Relaxed crystal structures

YSc(BO3)2 (R-3), relaxed in HSE06:
{"group": "R-3", "cell": {"a": 4.859, "c": 15.994}, "sites": [["Y", "3a", 0, 0, 0], ["Sc", "3b", 0, 0, 0.5], ["B", "6c", 0, 0, 0.2449], ["O", "18f", 0.0189, 0.2918, 0.2463]]}

YScO2(O2) (Cm), relaxed in HSE06:
{"group": "Cm", "cell": {"a": 6.682, "b": 3.542, "c": 5.944, "beta": 95.92}, "sites": [["Y", "2a", 0, 0, 0], ["Sc", "2a", 0.3601, 0, 0.4543], ["O", "2a", 0.0369, 0, 0.3855], ["O", "2a", 0.3271, 0, 0.0971], ["O", "2a", 0.5852, 0, 0.7617], ["O", "2a", 0.774, 0, 0.6661]]}

YScO2(O2) (C2/m), relaxed in HSE06:
{"group": "C2/m", "cell": {"a": 6.695, "b": 3.543, "c": 11.882, "beta": 95.95}, "sites": [["Y", "4i", 0.8172, 0, 0.3779], ["Sc", "4i", 0.1766, 0, 0.1052], ["O", "4i", 0.8548, 0, 0.069], ["O", "4i", 0.1445, 0, 0.4241], ["O", "4i", 0.4033, 0, 0.2572], ["O", "4i", 0.5922, 0, 0.2098]]}

Y2Sc2Ga2O (I4/mmm), relaxed in HSE06:
{"group": "I4/mmm", "cell": {"a": 4.295, "c": 15.46}, "sites": [["Y", "4e", 0, 0, 0.1682], ["Sc", "4c", 0, 0.5, 0], ["Ga", "4e", 0, 0, 0.3698], ["O", "2a", 0, 0, 0]]}

Y2Sc2Tl2O (I4/mmm), relaxed in HSE06:
{"group": "I4/mmm", "cell": {"a": 4.413, "c": 15.993}, "sites": [["Y", "4e", 0, 0, 0.1663], ["Sc", "4c", 0, 0.5, 0], ["Tl", "4e", 0, 0, 0.3666], ["O", "2a", 0, 0, 0]]}

YCu2ScTe4 (P2/m), relaxed in HSE06:
{"group": "P2/m", "cell": {"a": 6.925, "b": 4.284, "c": 7.458, "beta": 92.03}, "sites": [["Y", "1a", 0, 0, 0], ["Cu", "2m", 0.3824, 0, 0.3464], ["Sc", "1f", 0, 0.5, 0.5], ["Te", "2m", 0.2399, 0, 0.6681], ["Te", "2n", 0.2534, 0.5, 0.1815]]}

YScO2(O2) (P21/m), relaxed in HSE06:
{"group": "P2_1/m", "cell": {"a": 6.658, "b": 3.541, "c": 5.985, "beta": 96.19}, "sites": [["Y", "2e", 0.5729, 0.25, 0.7702], ["Sc", "2e", 0.9345, 0.25, 0.2234], ["O", "2e", 0.6213, 0.25, 0.1482], ["O", "2e", 0.9115, 0.25, 0.8569], ["O", "2e", 0.3377, 0.25, 0.4489], ["O", "2e", 0.1472, 0.25, 0.5409]]}
